Relaxed surfaces of AgNbO3 (Pbcm)

Miller indices refer to the conventional cell with roughly a = 5.5 Å, b = 5.6 Å, c = 15.6 Å. A slab's termination, or an adsorbate's site, needn't be the most stable one. Unless it was free, the lattice is the bulk crystal's, which may come from another functional.

A (100) slab (16 Ag, 16 Nb and 48 O atoms), relaxed in r2SCAN with the first 32 atoms held:
80
Lattice="5.6387 0 0 0 15.5788 0 0 0 25.4675" pbc="T T F"
O 1.531 3.895 11.031
O 1.288 11.684 11.031
Nb 1.232 1.948 11.304
Nb 1.232 5.842 11.304
Nb 1.588 9.737 11.304
Nb 1.588 13.631 11.304
Ag 4.229 0 11.388
Ag 4.063 3.895 11.409
Ag 4.229 7.789 11.388
Ag 4.395 11.684 11.409
O 1.41 0 11.668
O 1.41 7.789 11.668
O 5.449 2.179 12.503
O 5.449 5.611 12.503
O 3.009 9.968 12.503
O 3.009 13.4 12.503
O 2.629 2.179 12.965
O 2.629 5.611 12.965
O 0.19 9.968 12.965
O 0.19 13.4 12.965
O 4.229 0 13.8
O 4.229 7.789 13.8
Ag 1.41 0 14.079
Ag 1.243 3.895 14.059
Ag 1.41 7.789 14.079
Ag 1.576 11.684 14.059
Nb 4.051 1.948 14.164
Nb 4.051 5.842 14.164
Nb 4.407 9.737 14.164
Nb 4.407 13.631 14.164
O 4.351 3.895 14.436
O 4.107 11.684 14.436
O 2.535 2.087 7.596
O 2.535 5.702 7.596
O 0.284 9.877 7.596
O 0.284 13.492 7.596
Ag 1.192 3.895 8.132
Ag 1.627 11.684 8.132
Ag 1.41 0 8.238
O 4.229 0 8.214
Ag 1.41 7.789 8.238
O 4.229 7.789 8.214
O 4.526 3.895 8.484
O 3.932 11.684 8.484
Nb 3.969 1.929 8.663
Nb 3.969 5.86 8.663
Nb 4.489 9.718 8.663
Nb 4.489 13.65 8.663
O 0.305 1.711 9.688
O 0.305 6.078 9.688
O 2.515 9.501 9.688
O 2.515 13.867 9.688
O 3.131 1.801 10.289
O 3.131 5.988 10.289
O 5.327 9.59 10.289
O 5.327 13.778 10.289
O 0.312 1.801 15.179
O 0.312 5.988 15.179
O 2.507 9.59 15.179
O 2.507 13.778 15.179
O 3.124 1.711 15.78
O 3.124 6.078 15.78
O 5.334 9.501 15.78
O 5.334 13.867 15.78
Nb 1.149 1.929 16.804
Nb 1.149 5.86 16.804
Nb 1.67 9.718 16.804
Nb 1.67 13.65 16.804
O 1.707 3.895 16.983
O 1.113 11.684 16.983
Ag 4.229 0 17.229
Ag 4.229 7.789 17.229
O 1.41 0 17.254
Ag 4.011 3.895 17.335
O 1.41 7.789 17.254
Ag 4.447 11.684 17.335
O 5.355 2.087 17.871
O 5.355 5.702 17.871
O 3.103 9.877 17.871
O 3.103 13.492 17.871
